Relaxed structures: Fm-3m Pt(110) on Fddd Ag2SO4(111)

7 cells of Pt(110) on 2 of Ag2SO4(111), with [1-11] along [10-1]; the film is strained by +2.1% and +1.3% in the plane and −1.7% along its normal. The learned potential PET-MAD placed the film on the substrate, for up to three pairs of terminations. DFT then relaxed up to 6 Å on each side of the interface, with the rest of the substrate held and the rest of the film rigid, and the same atoms of each slab alone.

The interface (Ag32O64Pt63S16), relaxed in r2SCAN+rVV10:
175
Lattice="1.4271 6.7893 0 -11.6821 0 0 0 0 43.2" pbc="T T F"
O -6.104 0.967 6.729
O -0.263 0.967 6.729
Ag -10.055 2.108 6.779
Ag -4.214 2.108 6.779
O -7.825 2.684 6.987
O -1.985 2.684 6.987
S -7.182 1.468 7.592
S -1.341 1.468 7.592
Ag -7.156 4.85 7.627
Ag -1.315 4.85 7.627
O -8.247 0.432 7.736
O -2.406 0.432 7.736
O -10.643 4.238 7.66
O -4.802 4.238 7.66
O -6.645 1.824 8.945
O -0.804 1.824 8.945
O -9.048 5.598 8.896
O -3.207 5.598 8.896
S -10.145 4.608 8.999
S -4.304 4.608 8.999
Ag -10.001 1.051 9.406
Ag -4.16 1.051 9.406
O -9.606 3.402 9.713
O -3.765 3.402 9.713
O -5.427 5.173 9.798
O 0.414 5.173 9.798
Ag -7.253 3.867 10.399
Ag -1.412 3.867 10.399
Ag -7.352 0.468 10.834
Ag -1.511 0.468 10.834
O -10.658 1.08 11.685
O -4.817 1.08 11.685
O -7.723 5.957 11.848
O -1.882 5.957 11.848
Ag -10.214 3.375 12.128
Ag -4.373 3.375 12.128
O -7.738 2.416 12.217
O -1.897 2.416 12.217
O -10.066 5.732 12.415
O -4.225 5.732 12.415
S -8.894 6.642 12.448
S -3.053 6.642 12.448
S -7.401 2.783 13.614
S -1.56 2.783 13.614
O -6.229 3.694 13.649
O -0.388 3.694 13.649
O -9.984 0.22 13.846
O -4.143 0.22 13.846
Ag -6.081 6.051 13.935
Ag -0.24 6.051 13.935
O -8.572 3.468 14.215
O -2.731 3.468 14.215
O -7.064 1.556 14.378
O -1.223 1.556 14.378
Ag -10.428 2.192 15.101
Ag -4.587 2.192 15.101
Ag -8.721 5.378 15.626
Ag -2.88 5.378 15.626
O -6.245 6.014 16.349
O -0.404 6.014 16.349
O -10.577 4.101 16.512
O -4.736 4.101 16.512
Ag -7.228 1.519 16.792
Ag -1.387 1.519 16.792
O -10.592 0.56 16.881
O -4.751 0.56 16.881
O -7.079 3.876 17.078
O -1.238 3.876 17.078
S -5.907 4.786 17.113
S -0.066 4.786 17.113
S -10.255 0.928 18.279
S -4.414 0.928 18.279
O -9.083 1.838 18.313
O -3.242 1.838 18.313
O -5.57 5.154 18.51
O 0.271 5.154 18.51
Ag -8.935 4.195 18.599
Ag -3.094 4.195 18.599
O -5.585 1.613 18.879
O 0.255 1.613 18.879
O -8.501 6.482 19.039
O -2.648 6.49 19.052
Ag -7.428 0.291 19.711
Ag -1.632 0.481 19.733
Ag 0.376 3.546 20.364
Ag -5.332 3.334 20.459
O -7.566 2.323 20.805
O -8.798 4.394 21.053
Ag -9.765 0.024 21.34
O -2.649 4.38 21.264
Ag -3.945 0.008 21.443
O -1.391 2.31 21.394
O -5.625 5.397 21.443
O 0.365 5.734 21.394
S -8.43 3.113 21.701
O -9.681 2.365 22.033
O -3.747 2.36 22.043
S -2.47 3.114 22.019
O -5.99 0.471 22.545
S -5.501 6.111 22.722
S 0.443 6.172 22.794
O -7.662 3.404 22.95
O -11.43 0.167 23.043
O -2.171 0.155 23.188
O -6.801 6.596 23.212
O -2.041 3.465 23.427
O 0.525 4.904 23.634
O -4.886 5.155 23.723
Ag -11.071 2.424 24.121
Ag -6.151 2.006 24.205
Ag -8.558 5.015 24.27
Ag -2.354 5.653 24.272
Pt -1.929 3.014 25.684
Pt -10.868 0.231 25.838
Pt -4.019 1.146 25.78
Pt -8.778 2.133 25.812
Pt 0.192 5.057 25.768
Pt -4.721 5.863 25.758
Pt -6.675 4.005 25.907
Pt -1.624 0.661 26.97
Pt -6.409 1.545 27.014
Pt 0.49 2.626 26.991
Pt -4.301 3.494 27.025
Pt -9.113 4.555 27.038
Pt -2.254 5.482 27.033
Pt -7.062 6.469 27.001
Pt -1.916 3.06 28.342
Pt 0.14 5.046 28.362
Pt -4.652 5.952 28.368
Pt -10.873 0.184 28.467
Pt -4.002 1.119 28.459
Pt -8.807 2.103 28.471
Pt -6.735 4.02 28.514
Pt -1.593 0.662 29.764
Pt -6.394 1.592 29.764
Pt 0.458 2.621 29.752
Pt -4.308 3.564 29.777
Pt -9.155 4.543 29.776
Pt -2.241 5.491 29.767
Pt -7.035 6.463 29.776
Pt -10.872 0.176 31.147
Pt -3.993 1.146 31.147
Pt -8.796 2.115 31.147
Pt -1.916 3.085 31.147
Pt -6.719 4.055 31.147
Pt 0.16 5.025 31.147
Pt -4.643 5.995 31.147
Pt -1.59 0.662 32.481
Pt -6.393 1.632 32.481
Pt 0.487 2.602 32.481
Pt -4.316 3.572 32.481
Pt -9.119 4.542 32.481
Pt -2.24 5.511 32.481
Pt -7.042 6.481 32.481
Pt -10.868 0.177 33.826
Pt -3.989 1.147 33.826
Pt -8.791 2.117 33.826
Pt -1.912 3.087 33.826
Pt -6.715 4.057 33.826
Pt 0.165 5.027 33.826
Pt -4.638 5.997 33.826
Pt -1.582 0.659 35.331
Pt -6.385 1.629 35.331
Pt 0.495 2.599 35.331
Pt -4.308 3.569 35.331
Pt -9.111 4.539 35.331
Pt -2.231 5.509 35.331
Pt -7.034 6.479 35.331
Pt -10.861 0.175 36.447
Pt -3.981 1.145 36.447
Pt -8.784 2.114 36.447
Pt -1.905 3.084 36.447
Pt -6.708 4.054 36.447
Pt 0.172 5.024 36.447
Pt -4.631 5.994 36.447

The strained slab of Fm-3m Pt(110) alone (Pt63), relaxed in r2SCAN+rVV10:
63
Lattice="1.4271 6.7893 0 -11.6821 0 0 0 0 24" pbc="T T F"
Pt -10.859 0.198 6.711
Pt -3.981 1.161 6.711
Pt -8.783 2.135 6.711
Pt -1.904 3.103 6.711
Pt -6.707 4.072 6.711
Pt 0.174 5.046 6.711
Pt -4.629 6.011 6.711
Pt -1.58 0.68 7.809
Pt -6.384 1.647 7.809
Pt 0.496 2.621 7.809
Pt -4.307 3.586 7.808
Pt -9.109 4.561 7.808
Pt -2.229 5.526 7.809
Pt -7.032 6.498 7.808
Pt -10.867 0.193 9.337
Pt -3.988 1.161 9.337
Pt -8.791 2.132 9.337
Pt -1.911 3.102 9.337
Pt -6.714 4.071 9.337
Pt 0.166 5.042 9.337
Pt -4.638 6.011 9.337
Pt -1.588 0.677 10.625
Pt -6.391 1.646 10.626
Pt 0.489 2.617 10.625
Pt -4.314 3.586 10.625
Pt -9.117 4.556 10.625
Pt -2.237 5.526 10.625
Pt -7.04 6.496 10.625
Pt -10.868 0.193 12.015
Pt -3.989 1.162 12.015
Pt -8.792 2.132 12.015
Pt -1.913 3.102 12.015
Pt -6.715 4.072 12.015
Pt 0.164 5.042 12.015
Pt -4.639 6.012 12.015
Pt -1.586 0.679 13.349
Pt -6.389 1.649 13.349
Pt 0.491 2.619 13.349
Pt -4.312 3.588 13.349
Pt -9.115 4.558 13.349
Pt -2.236 5.528 13.349
Pt -7.038 6.498 13.349
Pt -10.864 0.194 14.693
Pt -3.985 1.164 14.693
Pt -8.787 2.134 14.693
Pt -1.908 3.104 14.693
Pt -6.711 4.074 14.693
Pt 0.169 5.044 14.693
Pt -4.634 6.014 14.693
Pt -1.578 0.676 16.199
Pt -6.381 1.646 16.199
Pt 0.499 2.616 16.199
Pt -4.304 3.586 16.199
Pt -9.107 4.556 16.199
Pt -2.228 5.526 16.199
Pt -7.03 6.496 16.199
Pt -10.857 0.191 17.315
Pt -3.978 1.161 17.315
Pt -8.78 2.131 17.315
Pt -1.901 3.101 17.315
Pt -6.704 4.071 17.315
Pt 0.176 5.041 17.315
Pt -4.627 6.011 17.315
